Relaxed structures from a DFT study of these cases:
- a 2-atom Pd cluster on hydroxylated α-Al2O3(0001), with 15.3 bridging OH per nm²
- a single Pd adatom on hydroxylated α-Al2O3(0001), with 15.3 bridging OH per nm²
- a 3-atom Pd cluster on hydroxylated α-Al2O3(0001), with 15.3 bridging OH per nm²
- a 4-atom Pd cluster on hydroxylated α-Al2O3(0001), with 15.3 bridging OH per nm²
- a 5-atom Pd cluster on hydroxylated α-Al2O3(0001), with 15.3 bridging OH per nm²
- a 6-atom Pd cluster on hydroxylated α-Al2O3(0001), with 15.3 bridging OH per nm²

They can include metastable forms and reference structures, such as a clean host or a free molecule. Learned potentials proposed many of the starting structures, and made any amorphous part.

A slab (Al49H21O84Pd5, net moment 2 μB), relaxed in rev-vdW-DF2 with the first 35 atoms held:
159
Lattice="12.5758 0 0 -6.2879 10.891 0 0 0 26" pbc="T T F"
Al 0.001 0 2
Al 8.085 1.556 2
Al 3.594 3.112 2
Al -0.897 4.668 2
Al 7.187 6.224 2
Al 2.696 7.78 2
Al -1.796 9.336 2
O 11.002 0.59 2.137
O 1.299 1.069 2.137
O 3.871 1.453 2.137
O 6.511 2.146 2.137
O 9.383 2.625 2.137
O -0.621 3.009 2.137
O 2.019 3.702 2.137
O 4.892 4.181 2.137
O 7.464 4.565 2.137
O -2.472 5.258 2.137
O 0.401 5.737 2.137
O 2.972 6.121 2.137
O 5.612 6.814 2.137
O -4.091 7.293 2.137
O -1.519 7.677 2.137
O 1.121 8.369 2.137
O 3.994 8.848 2.137
O 6.565 9.233 2.137
O -3.37 9.925 2.137
O -0.498 10.404 2.137
O 2.074 10.788 2.137
Al 5.39 1.038 3.002
Al 0.899 2.594 3.002
Al 8.984 4.149 3.002
Al 4.492 5.705 3.002
Al 0.001 7.261 3.002
Al -4.49 8.817 3.002
Al 3.594 10.373 3.002
Al 2.695 0.518 3.303
Al 10.781 2.074 3.303
Al 6.289 3.629 3.297
Al 1.797 5.188 3.3
Al -2.692 6.744 3.299
Al 5.39 8.3 3.3
Al 0.898 9.854 3.303
O 4.273 0.064 4.302
O 6.789 0.557 4.303
O 9.601 0.936 4.306
O -0.218 1.621 4.306
O 2.295 2.113 4.301
O 5.109 2.485 4.295
O 7.87 3.172 4.298
O 10.383 3.666 4.303
O 0.617 4.045 4.303
O 3.369 4.734 4.29
O 5.889 5.225 4.286
O 8.706 5.603 4.29
O -1.115 6.289 4.301
O 1.397 6.781 4.299
O 4.204 7.158 4.294
O 6.975 7.851 4.29
O -3.091 8.336 4.3
O -0.283 8.713 4.301
O 2.475 9.404 4.302
O 4.994 9.891 4.303
O -4.774 10.269 4.306
Al 8.087 1.552 5.187
Al 3.593 3.113 5.168
Al -0.894 4.667 5.183
Al 7.188 6.225 5.152
Al 2.692 7.779 5.181
Al -1.795 9.333 5.185
Al -6.288 10.889 5.191
Al 5.385 1.033 5.642
Al 0.895 2.589 5.649
Al 8.991 4.147 5.635
Al 4.489 5.714 5.629
Al -0.004 7.263 5.642
Al -4.492 8.818 5.643
Al 3.589 10.374 5.646
O 8.359 0.126 6.512
O 11.186 0.475 6.518
O 1.114 0.958 6.517
O 3.861 1.667 6.499
O 6.699 2.038 6.515
O 9.191 2.528 6.532
O -0.622 3.229 6.513
O 2.197 3.592 6.525
O 4.685 4.059 6.455
O 7.464 4.775 6.464
O -2.283 5.146 6.506
O 0.216 5.632 6.511
O 2.964 6.329 6.5
O 5.814 6.741 6.455
O 8.306 7.187 6.508
O -1.522 7.898 6.508
O 1.302 8.256 6.512
O 3.799 8.74 6.501
O 6.567 9.441 6.525
O -3.187 9.811 6.513
O -0.682 10.299 6.511
Al 2.696 0.51 7.45
Al 6.266 3.63 7.391
Al 1.787 5.188 7.44
Al -2.683 6.736 7.447
Al 5.374 8.292 7.435
Al 0.9 9.856 7.445
Al 10.786 2.07 7.454
Al 7.183 6.225 7.718
Al 12.557 0.009 7.798
Al 8.059 1.586 7.8
Al 3.578 3.11 7.761
Al -0.916 4.684 7.782
Al 2.668 7.802 7.784
Al -1.821 9.352 7.787
O 5.943 5.138 8.427
H 3.988 5.318 8.514
O 9.602 1.094 8.645
O 5.126 2.64 8.601
O 0.637 4.207 8.645
O 8.706 5.724 8.593
O 4.222 7.314 8.582
O -0.274 8.864 8.631
O -4.761 10.414 8.642
O 6.923 0.455 8.681
H 4.834 0.613 8.728
O -0.418 1.538 8.704
O 2.444 2.008 8.684
H 0.347 2.157 8.74
O -2.05 3.558 8.679
H 8.42 3.772 8.709
O 3.253 4.675 8.703
O -1.313 6.211 8.693
O 1.559 6.656 8.688
H -0.556 6.839 8.724
O -2.965 8.215 8.673
O 2.271 9.329 8.693
O 5.13 9.76 8.662
H 3.042 9.94 8.721
O -2.215 10.88 8.695
O 7.661 3.138 8.759
O 6.791 7.708 8.765
H 7.558 8.335 8.789
H 5.947 5.027 9.425
H 7.304 0.165 9.525
H 2.847 1.726 9.521
H 5.31 2.949 9.522
H -1.667 3.283 9.528
H 8.812 5.889 9.544
H 1.967 6.413 9.539
H -2.601 7.924 9.525
H 9.781 1.339 9.563
H 0.764 4.511 9.556
H 4.397 7.307 9.555
H -0.106 9.108 9.552
H 5.393 9.47 9.551
H -4.596 10.667 9.561
Pd 6.423 6.709 10.835
Pd 6.837 3.975 10.907
Pd 4.205 4.785 10.876
Pd 4.099 7.172 11.968
Pd 5.738 5.295 12.852

A slab (Al49H21O84Pd6, net moment 2 μB), relaxed in r2SCAN+rVV10 with the first 35 atoms held:
160
Lattice="12.5758 0 0 -6.2879 10.891 0 0 0 26" pbc="T T F"
Al 0.001 0 2
Al 8.085 1.556 2
Al 3.594 3.112 2
Al -0.897 4.668 2
Al 7.187 6.224 2
Al 2.696 7.78 2
Al -1.796 9.336 2
O 11.002 0.59 2.137
O 1.299 1.069 2.137
O 3.871 1.453 2.137
O 6.511 2.146 2.137
O 9.383 2.625 2.137
O -0.621 3.009 2.137
O 2.019 3.702 2.137
O 4.892 4.181 2.137
O 7.464 4.565 2.137
O -2.472 5.258 2.137
O 0.401 5.737 2.137
O 2.972 6.121 2.137
O 5.612 6.814 2.137
O -4.091 7.293 2.137
O -1.519 7.677 2.137
O 1.121 8.369 2.137
O 3.994 8.848 2.137
O 6.565 9.233 2.137
O -3.37 9.925 2.137
O -0.498 10.404 2.137
O 2.074 10.788 2.137
Al 5.39 1.038 3.002
Al 0.899 2.594 3.002
Al 8.984 4.149 3.002
Al 4.492 5.705 3.002
Al 0.001 7.261 3.002
Al -4.49 8.817 3.002
Al 3.594 10.373 3.002
Al 2.695 0.52 3.28
Al 10.781 2.075 3.279
Al 6.289 3.63 3.279
Al 1.797 5.185 3.279
Al -2.693 6.742 3.279
Al 5.391 8.299 3.276
Al 0.898 9.855 3.277
O 4.275 0.065 4.281
O 6.789 0.561 4.279
O 9.594 0.932 4.279
O -0.214 1.621 4.278
O 2.298 2.115 4.279
O 5.106 2.489 4.28
O 7.869 3.177 4.281
O 10.383 3.671 4.279
O 0.615 4.045 4.279
O 3.379 4.73 4.279
O 5.891 5.227 4.279
O 8.7 5.601 4.28
O -1.114 6.288 4.282
O 1.397 6.786 4.275
O 4.21 7.155 4.276
O 6.974 7.842 4.278
O -3.092 8.338 4.28
O -0.285 8.713 4.28
O 2.475 9.401 4.272
O 4.994 9.895 4.274
O -4.775 10.266 4.279
Al 7.19 6.221 5.149
Al 2.696 7.78 5.136
Al 0.002 0 5.155
Al 8.083 1.557 5.156
Al 3.594 3.111 5.158
Al -0.894 4.666 5.158
Al -1.797 9.335 5.155
Al 5.385 1.042 5.611
Al 0.898 2.591 5.614
Al 8.985 4.147 5.612
Al 4.492 5.703 5.61
Al -0.003 7.26 5.612
Al -4.49 8.816 5.608
Al 3.59 10.38 5.601
O 2.96 6.337 6.445
O 3.795 8.742 6.438
O 8.361 0.112 6.47
O 11.19 0.479 6.456
O 1.112 0.959 6.471
O 3.872 1.677 6.47
O 6.695 2.03 6.473
O 9.196 2.515 6.47
O -0.618 3.231 6.469
O 2.203 3.587 6.474
O 4.708 4.078 6.471
O 7.465 4.785 6.466
O -2.287 5.142 6.474
O 0.215 5.634 6.472
O 5.809 6.704 6.468
O 8.303 7.187 6.476
O -1.515 7.902 6.472
O 1.301 8.263 6.477
O 6.567 9.445 6.465
O -3.187 9.808 6.473
O -0.688 10.302 6.467
Al 2.696 0.516 7.399
Al 10.786 2.069 7.394
Al 6.29 3.626 7.401
Al 1.796 5.181 7.401
Al -2.683 6.738 7.401
Al 5.374 8.303 7.365
Al 0.882 9.86 7.38
Al 12.555 0.011 7.73
Al 8.068 1.575 7.731
Al 3.572 3.131 7.732
Al -0.917 4.682 7.733
Al 7.181 6.225 7.713
Al 2.684 7.772 7.688
Al -1.818 9.354 7.728
O 4.234 7.315 8.5
O 5.111 9.771 8.542
O 6.946 0.435 8.611
O 9.611 1.087 8.559
O -0.425 1.531 8.632
O 2.441 1.997 8.609
O 5.114 2.659 8.578
O 7.661 3.095 8.63
O -2.048 3.549 8.607
O 0.624 4.217 8.58
O 3.174 4.658 8.63
O 6.043 5.124 8.609
O 8.715 5.762 8.571
O -1.316 6.208 8.633
O 1.555 6.681 8.608
O 6.818 7.774 8.649
O -2.942 8.223 8.615
H 7.561 8.41 8.61
O -0.266 8.893 8.584
O 2.325 9.33 8.624
H 3.081 9.952 8.561
O -4.767 10.418 8.564
O -2.218 10.875 8.631
H 4.817 0.606 8.658
H 0.331 2.142 8.67
H 8.415 3.707 8.666
H 3.923 5.279 8.655
H -0.56 6.817 8.669
H 7.299 0.191 9.474
H 9.796 1.253 9.485
H 2.804 1.72 9.454
H 5.277 2.911 9.487
H -1.684 3.268 9.451
H 0.792 4.479 9.486
H 6.385 4.875 9.472
H 8.875 5.986 9.489
H 1.93 6.458 9.47
H 4.35 7.524 9.451
H -2.574 7.95 9.459
H -0.152 9.189 9.49
H 5.255 9.54 9.481
H -4.627 10.617 9.491
Pd 6.285 7.741 10.781
Pd 2.503 8.87 10.765
Pd 3.993 6.824 11.548
Pd 4.734 9.604 11.769
Pd 5.649 7.685 13.302
Pd 2.982 8.483 13.292

A slab (Al49H21O84Pd6, net moment 4 μB), relaxed in r2SCAN+rVV10 with the first 35 atoms held:
160
Lattice="12.5758 0 0 -6.2879 10.891 0 0 0 26" pbc="T T F"
Al 0.001 0 2
Al 8.085 1.556 2
Al 3.594 3.112 2
Al -0.897 4.668 2
Al 7.187 6.224 2
Al 2.696 7.78 2
Al -1.796 9.336 2
O 11.002 0.59 2.137
O 1.299 1.069 2.137
O 3.871 1.453 2.137
O 6.511 2.146 2.137
O 9.383 2.625 2.137
O -0.621 3.009 2.137
O 2.019 3.702 2.137
O 4.892 4.181 2.137
O 7.464 4.565 2.137
O -2.472 5.258 2.137
O 0.401 5.737 2.137
O 2.972 6.121 2.137
O 5.612 6.814 2.137
O -4.091 7.293 2.137
O -1.519 7.677 2.137
O 1.121 8.369 2.137
O 3.994 8.848 2.137
O 6.565 9.233 2.137
O -3.37 9.925 2.137
O -0.498 10.404 2.137
O 2.074 10.788 2.137
Al 5.39 1.038 3.002
Al 0.899 2.594 3.002
Al 8.984 4.149 3.002
Al 4.492 5.705 3.002
Al 0.001 7.261 3.002
Al -4.49 8.817 3.002
Al 3.594 10.373 3.002
Al 2.696 0.519 3.279
Al 10.778 2.075 3.28
Al 6.291 3.631 3.282
Al 1.799 5.188 3.28
Al -2.696 6.742 3.282
Al 5.39 8.296 3.282
Al 0.9 9.854 3.282
O 4.276 0.063 4.279
O 6.789 0.556 4.28
O 9.596 0.933 4.281
O -0.214 1.622 4.274
O 2.299 2.114 4.277
O 5.108 2.486 4.277
O 7.87 3.177 4.28
O 10.382 3.672 4.278
O 0.616 4.046 4.275
O 3.381 4.734 4.274
O 5.893 5.226 4.279
O 8.701 5.601 4.284
O -1.114 6.29 4.279
O 1.399 6.783 4.28
O 4.208 7.157 4.281
O 6.97 7.845 4.282
O -3.094 8.339 4.283
O -0.285 8.712 4.283
O 2.478 9.4 4.282
O 4.991 9.893 4.279
O -4.776 10.266 4.282
Al 12.571 0.002 5.137
Al 3.6 3.115 5.148
Al -0.897 4.668 5.142
Al -1.796 9.335 5.149
Al 8.084 1.558 5.161
Al 7.185 6.22 5.167
Al 2.697 7.778 5.159
Al 5.398 1.037 5.608
Al 0.907 2.598 5.604
Al 8.981 4.153 5.618
Al 4.496 5.699 5.612
Al 0 7.261 5.61
Al -4.498 8.812 5.611
Al 3.587 10.374 5.612
O -0.621 3.227 6.445
O 2.223 3.598 6.444
O 8.366 0.115 6.474
O 11.189 0.491 6.46
O 1.111 0.953 6.456
O 3.87 1.664 6.455
O 6.703 2.027 6.463
O 9.193 2.522 6.471
O 4.709 4.071 6.462
O 7.469 4.779 6.473
O -2.274 5.152 6.474
O 0.217 5.633 6.465
O 2.974 6.334 6.467
O 5.798 6.695 6.468
O 8.285 7.189 6.471
O -1.526 7.891 6.47
O 1.302 8.255 6.471
O 3.796 8.745 6.471
O 6.553 9.444 6.473
O -3.185 9.822 6.473
O -0.689 10.302 6.476
Al 2.702 0.534 7.369
Al 10.768 2.105 7.378
Al 6.302 3.608 7.402
Al 1.82 5.172 7.391
Al -2.714 6.746 7.388
Al 5.366 8.261 7.391
Al 0.91 9.842 7.412
Al 8.09 1.534 7.745
Al 3.596 3.12 7.717
Al -0.871 4.681 7.701
Al 2.671 7.767 7.741
Al -1.786 9.353 7.715
Al 6.278 10.885 7.688
Al 7.19 6.211 7.76
O 2.433 1.989 8.53
H 0.388 2.195 8.545
O 0.661 4.194 8.523
O 4.144 0.025 8.609
O 7.044 0.373 8.643
O 9.668 1.111 8.563
O -0.358 1.559 8.583
H 5.099 1.733 8.616
O 5.113 2.697 8.609
O 7.712 3.075 8.596
O -2.002 3.592 8.608
O 3.282 4.676 8.596
O 6.135 5.038 8.632
O 8.752 5.833 8.618
O -1.223 6.245 8.625
O 1.637 6.59 8.641
O 4.208 7.386 8.623
O 6.782 7.787 8.58
O -2.957 8.254 8.562
O -0.283 8.946 8.632
O 2.33 9.313 8.579
H -4.605 9.455 8.555
O 5.107 9.796 8.599
H 4.182 10.12 8.565
O -4.751 10.424 8.6
H 8.898 4.876 8.697
H 4.199 6.422 8.678
H -0.297 7.983 8.674
H 0.727 6.649 8.94
H 6.17 0.444 9.027
H 5.232 5.081 8.955
H 9.762 1.355 9.491
H 2.35 1.931 9.504
H 7.29 3.066 9.458
H -1.666 3.354 9.492
H 0.774 4.278 9.496
H 2.881 4.58 9.497
H -1.639 6.051 9.472
H 6.447 7.74 9.483
H -2.913 8.015 9.489
H 1.977 9.322 9.471
H -2.546 10.817 9.483
Pd -0.634 1.472 10.785
Pd 5.399 9.769 10.767
Pd -4.755 10.715 10.808
Pd 2.077 4.744 11.482
Pd 1.753 2.239 11.74
Pd -0.261 3.844 11.675

A slab (Al49H21O84Pd6, net moment 2 μB), relaxed in r2SCAN+rVV10 with the first 35 atoms held:
160
Lattice="12.5758 0 0 -6.2879 10.891 0 0 0 26" pbc="T T F"
Al 0.001 0 2
Al 8.085 1.556 2
Al 3.594 3.112 2
Al -0.897 4.668 2
Al 7.187 6.224 2
Al 2.696 7.78 2
Al -1.796 9.336 2
O 11.002 0.59 2.137
O 1.299 1.069 2.137
O 3.871 1.453 2.137
O 6.511 2.146 2.137
O 9.383 2.625 2.137
O -0.621 3.009 2.137
O 2.019 3.702 2.137
O 4.892 4.181 2.137
O 7.464 4.565 2.137
O -2.472 5.258 2.137
O 0.401 5.737 2.137
O 2.972 6.121 2.137
O 5.612 6.814 2.137
O -4.091 7.293 2.137
O -1.519 7.677 2.137
O 1.121 8.369 2.137
O 3.994 8.848 2.137
O 6.565 9.233 2.137
O -3.37 9.925 2.137
O -0.498 10.404 2.137
O 2.074 10.788 2.137
Al 5.39 1.038 3.002
Al 0.899 2.594 3.002
Al 8.984 4.149 3.002
Al 4.492 5.705 3.002
Al 0.001 7.261 3.002
Al -4.49 8.817 3.002
Al 3.594 10.373 3.002
Al 2.695 0.518 3.283
Al 10.78 2.075 3.283
Al 6.29 3.631 3.281
Al 1.796 5.186 3.279
Al -2.694 6.743 3.281
Al 5.392 8.299 3.281
Al 0.898 9.855 3.28
O 4.275 0.067 4.282
O 6.789 0.559 4.281
O 9.597 0.932 4.282
O -0.215 1.62 4.283
O 2.297 2.116 4.281
O 5.107 2.489 4.281
O 7.869 3.176 4.282
O 10.382 3.67 4.279
O 0.616 4.043 4.28
O 3.379 4.73 4.278
O 5.89 5.225 4.28
O 8.699 5.599 4.279
O -1.116 6.29 4.277
O 1.398 6.784 4.273
O 4.21 7.156 4.274
O 6.971 7.845 4.281
O -3.094 8.339 4.278
O -0.285 8.713 4.279
O 2.481 9.403 4.275
O 4.993 9.894 4.28
O -4.775 10.268 4.281
Al 3.595 3.111 5.148
Al 2.697 7.78 5.133
Al 8.086 1.556 5.156
Al -0.899 4.668 5.151
Al 7.19 6.222 5.154
Al -1.8 9.334 5.154
Al -6.286 10.889 5.158
Al 5.388 1.039 5.612
Al 0.894 2.591 5.615
Al 8.981 4.148 5.616
Al 4.497 5.704 5.606
Al -0.005 7.268 5.609
Al -4.495 8.816 5.616
Al 3.595 10.374 5.61
O 0.204 5.629 6.446
O 2.967 6.33 6.439
O 8.362 0.113 6.473
O 11.187 0.477 6.471
O 1.114 0.964 6.472
O 3.866 1.675 6.465
O 6.696 2.032 6.47
O 9.198 2.515 6.471
O -0.621 3.231 6.468
O 2.206 3.592 6.478
O 4.702 4.075 6.474
O 7.462 4.786 6.467
O -2.289 5.143 6.47
O 5.8 6.701 6.463
O 8.301 7.186 6.468
O -1.522 7.899 6.464
O 1.315 8.275 6.451
O 3.808 8.74 6.463
O 6.562 9.455 6.47
O -3.188 9.81 6.472
O -0.691 10.298 6.464
Al 2.693 0.511 7.396
Al 10.784 2.071 7.398
Al 6.296 3.628 7.399
Al 1.774 5.19 7.362
Al -2.692 6.739 7.394
Al 5.397 8.292 7.404
Al 0.882 9.86 7.374
Al 12.553 0.015 7.734
Al 8.067 1.575 7.733
Al 3.582 3.11 7.714
Al -0.92 4.682 7.726
Al 7.169 6.244 7.726
Al 2.688 7.778 7.683
Al -1.818 9.352 7.733
O 1.528 6.677 8.513
O 4.214 7.306 8.532
O 6.931 0.44 8.592
O 9.606 1.091 8.573
O -0.424 1.537 8.633
O 2.451 2.01 8.622
O 5.116 2.655 8.574
O 7.661 3.095 8.632
O -2.043 3.553 8.614
O 0.63 4.229 8.574
O 3.216 4.665 8.639
O 6.027 5.117 8.598
H 3.973 5.286 8.588
O 8.709 5.765 8.571
O -1.309 6.21 8.626
H -0.552 6.821 8.62
O 6.764 7.762 8.63
O -2.937 8.219 8.617
O -0.261 8.885 8.553
O 2.318 9.329 8.637
O 5.121 9.777 8.6
H 3.079 9.947 8.604
O -4.768 10.436 8.574
O -2.222 10.877 8.626
H 4.823 0.595 8.653
H 0.327 2.153 8.674
H 8.41 3.714 8.667
H 7.513 8.38 8.664
H 1.777 6.484 9.445
H 7.203 0.187 9.479
H 9.775 1.321 9.487
H 2.832 1.719 9.455
H 5.278 2.892 9.487
H -1.664 3.284 9.454
H 0.775 4.548 9.479
H 6.347 4.874 9.47
H 8.87 6.009 9.482
H 4.283 7.426 9.491
H -2.559 7.945 9.456
H -0.055 8.988 9.49
H 5.416 9.494 9.469
H -4.604 10.665 9.488
Pd 2.727 4.892 10.769
Pd 2.103 8.836 10.756
Pd 0.845 6.686 11.438
Pd 3.678 7.023 11.793
Pd 2.262 5.442 13.264
Pd 1.836 8.181 13.258

A slab (Al49H21O84Pd6, net moment 2 μB), relaxed in r2SCAN+rVV10 with the first 35 atoms held:
160
Lattice="12.5758 0 0 -6.2879 10.891 0 0 0 26" pbc="T T F"
Al 0.001 0 2
Al 8.085 1.556 2
Al 3.594 3.112 2
Al -0.897 4.668 2
Al 7.187 6.224 2
Al 2.696 7.78 2
Al -1.796 9.336 2
O 11.002 0.59 2.137
O 1.299 1.069 2.137
O 3.871 1.453 2.137
O 6.511 2.146 2.137
O 9.383 2.625 2.137
O -0.621 3.009 2.137
O 2.019 3.702 2.137
O 4.892 4.181 2.137
O 7.464 4.565 2.137
O -2.472 5.258 2.137
O 0.401 5.737 2.137
O 2.972 6.121 2.137
O 5.612 6.814 2.137
O -4.091 7.293 2.137
O -1.519 7.677 2.137
O 1.121 8.369 2.137
O 3.994 8.848 2.137
O 6.565 9.233 2.137
O -3.37 9.925 2.137
O -0.498 10.404 2.137
O 2.074 10.788 2.137
Al 5.39 1.038 3.002
Al 0.899 2.594 3.002
Al 8.984 4.149 3.002
Al 4.492 5.705 3.002
Al 0.001 7.261 3.002
Al -4.49 8.817 3.002
Al 3.594 10.373 3.002
Al 2.697 0.52 3.279
Al 10.779 2.075 3.278
Al 6.288 3.63 3.28
Al 1.798 5.187 3.281
Al -2.693 6.743 3.279
Al 5.39 8.297 3.278
Al 0.898 9.854 3.279
O 4.276 0.065 4.28
O 6.788 0.56 4.278
O 9.595 0.934 4.278
O -0.214 1.623 4.275
O 2.298 2.116 4.279
O 5.106 2.489 4.28
O 7.868 3.178 4.281
O 10.383 3.671 4.28
O 0.614 4.043 4.282
O 3.378 4.732 4.282
O 5.89 5.228 4.281
O 8.7 5.6 4.28
O -1.113 6.288 4.281
O 1.399 6.782 4.279
O 4.209 7.154 4.28
O 6.972 7.841 4.278
O -3.092 8.337 4.279
O -0.284 8.711 4.279
O 2.477 9.401 4.276
O 4.991 9.897 4.273
O -4.773 10.268 4.273
Al 0.003 0.001 5.135
Al 7.188 6.222 5.148
Al 8.081 1.554 5.155
Al 3.596 3.109 5.159
Al -0.897 4.668 5.157
Al 2.694 7.78 5.152
Al -1.793 9.334 5.155
Al 5.386 1.036 5.614
Al 0.9 2.594 5.609
Al 8.981 4.151 5.61
Al 4.488 5.703 5.614
Al -0.002 7.259 5.615
Al -4.486 8.815 5.605
Al 3.589 10.379 5.608
O 3.797 8.741 6.447
O 6.56 9.442 6.439
O 8.361 0.121 6.464
O 11.194 0.496 6.454
O 1.113 0.961 6.462
O 3.869 1.676 6.47
O 6.693 2.03 6.472
O 9.19 2.52 6.463
O -0.62 3.224 6.473
O 2.204 3.588 6.471
O 4.707 4.076 6.472
O 7.46 4.787 6.465
O -2.287 5.143 6.47
O 0.215 5.627 6.471
O 2.973 6.343 6.469
O 5.799 6.703 6.48
O 8.297 7.186 6.473
O -1.52 7.897 6.467
O 1.303 8.254 6.471
O -3.182 9.812 6.462
O -0.681 10.297 6.468
Al 2.702 0.511 7.404
Al 10.763 2.081 7.376
Al 6.286 3.624 7.397
Al 1.802 5.182 7.399
Al -2.685 6.739 7.4
Al 5.367 8.302 7.366
Al 0.902 9.85 7.395
Al 8.062 1.573 7.731
Al 3.569 3.125 7.734
Al -0.914 4.686 7.732
Al 7.176 6.222 7.713
Al 2.673 7.793 7.726
Al -1.813 9.354 7.726
Al 6.281 10.889 7.684
O 5.121 9.788 8.517
O -4.766 10.415 8.528
O 6.945 0.439 8.617
O 9.62 1.106 8.557
O -0.374 1.548 8.639
O 2.426 1.996 8.6
H 0.388 2.164 8.604
O 5.113 2.657 8.575
O 7.66 3.098 8.627
O -2.049 3.55 8.595
O 0.625 4.202 8.573
O 3.17 4.648 8.634
O 6.046 5.122 8.623
O 8.709 5.766 8.575
O -1.321 6.206 8.633
O 1.552 6.663 8.614
O 4.224 7.342 8.577
O 6.812 7.778 8.636
O -2.954 8.227 8.598
H 7.566 8.403 8.581
O -0.274 8.877 8.572
O 2.282 9.321 8.626
H 3.041 9.931 8.628
O -2.217 10.873 8.63
H 4.82 0.6 8.665
H 8.416 3.709 8.654
H 3.923 5.263 8.675
H -0.571 6.824 8.668
H 7.331 0.161 9.452
H 9.807 1.248 9.492
H 2.723 1.711 9.468
H 5.273 2.892 9.488
H -1.761 3.301 9.479
H 0.79 4.439 9.486
H 6.432 4.829 9.453
H 8.868 6.012 9.487
H 1.935 6.393 9.453
H 4.365 7.664 9.481
H -2.628 7.983 9.469
H -0.116 9.13 9.482
H 5.365 9.605 9.451
H -4.696 10.538 9.488
Pd -0.54 1.038 10.764
Pd 6.378 8.005 10.776
Pd 4.527 9.779 11.507
Pd -5.208 10.138 11.771
Pd 11.857 0.411 13.279
Pd 6.005 8.552 13.286

A slab (Al49H21O84Pd6, net moment 2 μB), relaxed in PBEsol with the first 35 atoms held:
160
Lattice="12.5758 0 0 -6.2879 10.891 0 0 0 26" pbc="T T F"
Al 0.001 0 2
Al 8.085 1.556 2
Al 3.594 3.112 2
Al -0.897 4.668 2
Al 7.187 6.224 2
Al 2.696 7.78 2
Al -1.796 9.336 2
O 11.002 0.59 2.137
O 1.299 1.069 2.137
O 3.871 1.453 2.137
O 6.511 2.146 2.137
O 9.383 2.625 2.137
O -0.621 3.009 2.137
O 2.019 3.702 2.137
O 4.892 4.181 2.137
O 7.464 4.565 2.137
O -2.472 5.258 2.137
O 0.401 5.737 2.137
O 2.972 6.121 2.137
O 5.612 6.814 2.137
O -4.091 7.293 2.137
O -1.519 7.677 2.137
O 1.121 8.369 2.137
O 3.994 8.848 2.137
O 6.565 9.233 2.137
O -3.37 9.925 2.137
O -0.498 10.404 2.137
O 2.074 10.788 2.137
Al 5.39 1.038 3.002
Al 0.899 2.594 3.002
Al 8.984 4.149 3.002
Al 4.492 5.705 3.002
Al 0.001 7.261 3.002
Al -4.49 8.817 3.002
Al 3.594 10.373 3.002
Al 2.696 0.519 3.291
Al 10.777 2.074 3.291
Al 6.292 3.631 3.295
Al 1.8 5.189 3.291
Al -2.697 6.742 3.293
Al 5.39 8.296 3.295
Al 0.9 9.855 3.294
O 4.275 0.067 4.287
O 6.789 0.554 4.29
O 9.599 0.933 4.291
O -0.215 1.627 4.282
O 2.298 2.115 4.289
O 5.112 2.487 4.287
O 7.869 3.178 4.29
O 10.379 3.67 4.287
O 0.621 4.049 4.287
O 3.379 4.735 4.286
O 5.891 5.223 4.29
O 8.702 5.601 4.295
O -1.114 6.293 4.29
O 1.397 6.78 4.292
O 4.21 7.155 4.29
O 6.968 7.846 4.291
O -3.095 8.336 4.29
O -0.283 8.712 4.292
O 2.477 9.401 4.29
O 4.989 9.891 4.286
O -4.776 10.266 4.289
Al 12.569 0.002 5.154
Al 8.085 1.556 5.181
Al 3.605 3.115 5.16
Al -0.9 4.667 5.151
Al 7.184 6.219 5.183
Al 2.698 7.779 5.171
Al -1.798 9.336 5.159
Al 5.403 1.037 5.621
Al 0.906 2.598 5.61
Al 8.977 4.151 5.631
Al 4.5 5.699 5.623
Al -0.001 7.265 5.622
Al -4.505 8.813 5.622
Al 3.588 10.373 5.628
O 8.367 0.114 6.495
O 11.195 0.493 6.472
O 1.108 0.951 6.463
O 3.867 1.668 6.466
O 6.704 2.025 6.484
O 9.192 2.52 6.489
O -0.619 3.24 6.458
O 2.217 3.6 6.481
O 4.704 4.068 6.489
O 7.466 4.777 6.493
O -2.274 5.157 6.491
O 0.217 5.634 6.494
O 2.975 6.332 6.48
O 5.799 6.693 6.489
O 8.28 7.19 6.487
O -1.529 7.894 6.486
O 1.301 8.253 6.491
O 3.795 8.742 6.488
O 6.55 9.443 6.493
O -3.182 9.824 6.48
O -0.688 10.303 6.496
Al 2.695 0.531 7.366
Al 10.773 2.109 7.391
Al 6.304 3.596 7.433
Al 1.82 5.186 7.401
Al -2.722 6.756 7.397
Al 5.366 8.263 7.425
Al 0.91 9.839 7.44
Al 3.594 3.11 7.745
Al -0.884 4.682 7.724
Al -1.788 9.367 7.74
Al 6.271 10.881 7.728
Al 8.105 1.525 7.791
Al 7.187 6.205 7.793
Al 2.671 7.768 7.768
H 0.477 2.199 8.47
O 4.148 0.053 8.635
O 9.701 1.101 8.583
O -0.325 1.614 8.568
O 2.394 1.993 8.55
O 5.101 2.681 8.65
O 7.714 3.077 8.627
O -2.026 3.606 8.632
O 0.658 4.197 8.579
O 3.306 4.697 8.628
O 8.768 5.828 8.645
O 4.208 7.369 8.646
O 6.786 7.79 8.616
O -2.974 8.264 8.575
O 2.335 9.319 8.605
H -4.591 9.426 8.585
O 5.103 9.787 8.643
H 4.167 10.124 8.594
O -4.735 10.412 8.616
O 7.043 0.364 8.683
H 5.041 1.701 8.656
H 8.926 4.854 8.704
O 6.13 5.024 8.672
O -1.204 6.265 8.66
H 4.197 6.391 8.655
O 1.624 6.581 8.672
H -0.36 7.967 8.72
O -0.291 8.942 8.668
H 0.667 6.67 8.842
H 5.194 5.077 8.935
H 6.13 0.454 9.001
H 9.907 1.282 9.528
H 2.318 1.712 9.505
H 7.281 3.063 9.496
H -1.727 3.262 9.516
H 0.707 4.283 9.546
H 2.929 4.664 9.522
H -1.694 6.075 9.481
H 6.406 7.755 9.512
H -2.97 8.043 9.517
H 1.967 9.337 9.502
H -2.6 10.831 9.502
Pd 1.572 0.054 10.723
Pd -0.535 1.752 10.739
Pd 5.385 10.115 10.819
Pd 0.03 3.073 12.844
Pd 11.59 0.598 12.96
Pd 1.5 0.969 13.018
